Relaxed structures from a DFT study of interstitial H at the Σ11 (113)[1-10] symmetric tilt grain boundary in L12 Al3Sc

They can include metastable forms and reference structures, such as a clean host or a free molecule. Learned potentials proposed many of the starting structures, and made any amorphous part.

A bicrystal and its third vector (Al132HSc44), relaxed in r2SCAN:
177
Lattice="11.5587 0 -0.0001 -2.8897 9.5839 0 -0.0003 0 27.7115" pbc="T T T"
Al 4.334 4.711 -0.001
Al 10.113 4.71 -0.001
Sc 1.445 4.84 -0.001
Sc 7.223 4.84 -0.001
Al 0.031 9.571 -0.001
Al 2.857 9.571 -0.001
Al 5.811 9.572 -0.001
Al 8.637 9.571 -0.001
Al -0.01 2.578 1.354
Al 2.897 2.578 1.353
Al 5.769 2.579 1.355
Al 8.677 2.579 1.353
Al 1.444 7.409 1.385
Al 7.223 7.409 1.385
Sc -1.445 7.402 1.472
Sc 4.334 7.402 1.47
Sc 4.333 0.418 2.614
Sc 10.113 0.418 2.614
Al 1.443 0.47 2.558
Al 7.223 0.47 2.559
Al 0.009 5.195 2.553
Al 2.878 5.196 2.554
Al 5.789 5.195 2.553
Al 8.658 5.196 2.553
Sc 1.444 3.053 3.836
Al 4.334 3.054 3.81
Sc 7.223 3.053 3.836
Al 10.113 3.055 3.809
Al 0 7.849 3.852
Al 2.889 7.849 3.852
Al 5.779 7.848 3.852
Al 8.667 7.85 3.851
Sc -1.446 5.667 5.04
Sc 4.334 5.665 5.042
Al 0 0.877 5.069
Al 2.887 0.878 5.069
Al 5.781 0.877 5.068
Al 8.666 0.877 5.068
Al 1.443 5.669 5.05
Al 7.224 5.67 5.05
Al -0.002 3.498 6.305
Al 2.889 3.497 6.306
Al 5.78 3.496 6.306
Al 8.669 3.498 6.306
Al -1.447 8.275 6.314
Sc 1.444 8.283 6.308
Al 4.334 8.273 6.314
Sc 7.223 8.283 6.308
Sc 1.441 1.31 7.534
Al 4.334 1.316 7.529
Sc 7.226 1.308 7.535
Al 10.113 1.317 7.531
Al -0.002 6.097 7.537
Al 2.889 6.094 7.539
Al 5.779 6.094 7.539
Al 8.669 6.097 7.538
Al 1.441 3.924 8.792
Sc 4.333 3.925 8.8
Al 7.226 3.923 8.793
Sc 10.113 3.928 8.8
Al -0.001 8.712 8.776
Al 2.888 8.711 8.775
Al 5.782 8.716 8.779
Al 8.665 8.716 8.779
Al -0.003 1.745 9.994
Al 2.871 1.744 9.977
Al 5.792 1.74 9.976
Al 8.668 1.747 9.995
Al -1.446 6.54 10.036
Sc 1.446 6.535 10.012
Al 4.335 6.535 10.038
Sc 7.223 6.54 10.013
Sc -1.444 9.18 11.235
Sc 4.331 9.178 11.238
Al 0.006 4.398 11.29
Al 2.881 4.403 11.304
Al 5.792 4.402 11.291
Al 8.664 4.4 11.291
Al 1.442 9.108 11.28
Al 7.223 9.127 11.289
Sc 4.329 2.173 12.341
Sc 10.116 2.198 12.381
Al 1.439 2.19 12.468
Al 7.234 2.193 12.463
Al -0.017 7.018 12.497
Al 2.885 7.025 12.499
Al 5.772 7.018 12.499
Al 8.679 7.02 12.497
Al 0.029 0.028 13.855
Al 2.854 0.019 13.855
Al 5.813 0.028 13.855
Al 8.635 0.032 13.855
H 4.629 3.205 13.855
Sc 1.415 4.772 13.855
Sc 7.247 4.778 13.855
Al -1.448 4.887 13.855
Al 4.304 4.912 13.855
Al 1.438 2.19 15.241
Al 7.234 2.193 15.248
Al -0.017 7.018 15.214
Al 2.885 7.025 15.211
Al 5.772 7.018 15.211
Al 8.679 7.021 15.213
Sc 10.115 2.198 15.329
Sc 4.328 2.173 15.369
Al 0.006 4.398 16.42
Al 2.881 4.403 16.406
Al 5.791 4.402 16.419
Al 8.664 4.4 16.42
Al 1.441 9.108 16.431
Al 7.223 9.127 16.422
Sc -1.444 9.18 16.475
Sc 4.331 9.178 16.473
Al -0.003 1.745 17.716
Al 2.871 1.744 17.733
Al 5.791 1.74 17.734
Al 8.668 1.747 17.715
Al -1.447 6.54 17.674
Sc 1.445 6.535 17.698
Al 4.334 6.535 17.672
Sc 7.222 6.54 17.697
Al 1.44 3.924 18.918
Sc 4.332 3.925 18.911
Al 7.226 3.923 18.917
Sc 10.113 3.928 18.911
Al -0.001 8.712 18.935
Al 2.888 8.712 18.935
Al 5.781 8.716 18.931
Al 8.665 8.716 18.932
Sc 1.441 1.31 20.176
Al 4.334 1.316 20.182
Sc 7.225 1.308 20.176
Al 10.112 1.317 20.179
Al -0.003 6.097 20.173
Al 2.888 6.094 20.172
Al 5.779 6.094 20.171
Al 8.669 6.097 20.172
Al -0.003 3.498 21.405
Al 2.888 3.497 21.404
Al 5.779 3.496 21.404
Al 8.668 3.498 21.404
Al -1.447 8.275 21.396
Sc 1.443 8.283 21.403
Al 4.334 8.273 21.396
Sc 7.222 8.283 21.403
Al -0.001 0.877 22.641
Al 2.887 0.878 22.642
Al 5.78 0.877 22.642
Al 8.665 0.877 22.642
Sc -1.447 5.667 22.671
Al 1.443 5.669 22.66
Sc 4.333 5.665 22.668
Al 7.223 5.67 22.66
Sc 1.443 3.053 23.874
Al 4.334 3.054 23.9
Sc 7.223 3.053 23.874
Al 10.112 3.055 23.901
Al -0.001 7.849 23.859
Al 2.888 7.849 23.858
Al 5.778 7.848 23.859
Al 8.666 7.85 23.859
Sc 4.332 0.418 25.096
Sc 10.112 0.418 25.096
Al 1.443 0.47 25.152
Al 7.222 0.47 25.151
Al 0.009 5.195 25.158
Al 2.877 5.196 25.156
Al 5.789 5.195 25.157
Al 8.657 5.196 25.157
Sc -1.446 7.402 26.238
Sc 4.334 7.402 26.24
Al 1.444 7.409 26.325
Al 7.223 7.409 26.326
Al -0.01 2.578 26.357
Al 2.896 2.578 26.357
Al 5.769 2.579 26.356
Al 8.677 2.579 26.357

A bicrystal and its third vector (Al66HSc22), relaxed in r2SCAN:
89
Lattice="5.7793 0 0.0004 2.8897 9.5839 0 0.002 -0.0005 27.7207" pbc="T T T"
Al 4.336 4.7 0.001
Sc 7.225 4.833 0.001
Al 5.813 9.566 0
Al 8.636 9.567 0.001
Al 2.902 2.573 1.355
Al 5.771 2.572 1.355
Al 7.228 7.402 1.388
Sc 4.338 7.396 1.472
Sc 4.335 0.412 2.615
Al 1.446 0.464 2.562
Al 2.882 5.189 2.555
Al 5.792 5.189 2.555
Sc 1.447 3.046 3.837
Al 4.337 3.047 3.813
Al 2.889 7.843 3.854
Al 5.784 7.842 3.854
Sc 4.337 5.66 5.042
Al 2.889 0.872 5.069
Al 5.783 0.871 5.068
Al 7.226 5.665 5.051
Al 2.892 3.491 6.304
Al 5.781 3.492 6.303
Al 4.336 8.268 6.317
Sc 7.226 8.276 6.309
Sc 1.446 1.305 7.529
Al 4.336 1.311 7.526
Al 2.893 6.091 7.538
Al 5.78 6.091 7.538
Al 1.447 3.918 8.788
Sc 4.336 3.922 8.794
Al 2.89 8.707 8.776
Al 5.782 8.707 8.777
Al 2.873 1.742 9.977
Al 5.795 1.738 9.974
Al 4.337 6.535 10.035
Sc 7.226 6.531 10.013
Sc 4.334 9.179 11.241
Al 2.889 4.403 11.301
Al 5.792 4.4 11.287
Al 7.222 9.109 11.276
Sc 4.337 2.175 12.346
Al 1.455 2.195 12.465
Al 2.891 7.027 12.502
Al 5.766 7.018 12.501
Al 0.039 0.03 13.862
Al 2.854 0.029 13.862
H 4.643 3.211 13.861
Sc 7.218 4.794 13.862
Al 4.304 4.919 13.862
Al 2.891 7.027 15.222
Al 5.767 7.018 15.223
Al 1.454 2.196 15.259
Sc 4.337 2.177 15.377
Al 2.889 4.404 16.423
Al 5.792 4.401 16.436
Al 7.223 9.11 16.447
Sc 4.335 9.18 16.483
Al 2.874 1.743 17.747
Al 5.795 1.74 17.75
Al 4.337 6.536 17.689
Sc 7.227 6.533 17.71
Al 1.447 3.92 18.936
Sc 4.337 3.923 18.929
Al 2.891 8.709 18.947
Al 5.782 8.709 18.947
Sc 1.447 1.307 20.195
Al 4.337 1.312 20.198
Al 2.894 6.092 20.185
Al 5.78 6.092 20.185
Al 2.893 3.493 21.419
Al 5.782 3.493 21.42
Al 4.337 8.269 21.407
Sc 7.227 8.277 21.415
Al 2.891 0.873 22.655
Al 5.784 0.873 22.655
Sc 4.338 5.662 22.682
Al 7.227 5.666 22.672
Sc 1.449 3.048 23.886
Al 4.338 3.049 23.91
Al 2.89 7.844 23.87
Al 5.784 7.844 23.87
Sc 4.338 0.413 25.108
Al 1.448 0.465 25.161
Al 2.883 5.19 25.169
Al 5.794 5.19 25.169
Sc 4.337 7.397 26.252
Al 7.227 7.403 26.336
Al 2.903 2.573 26.368
Al 5.773 2.574 26.367
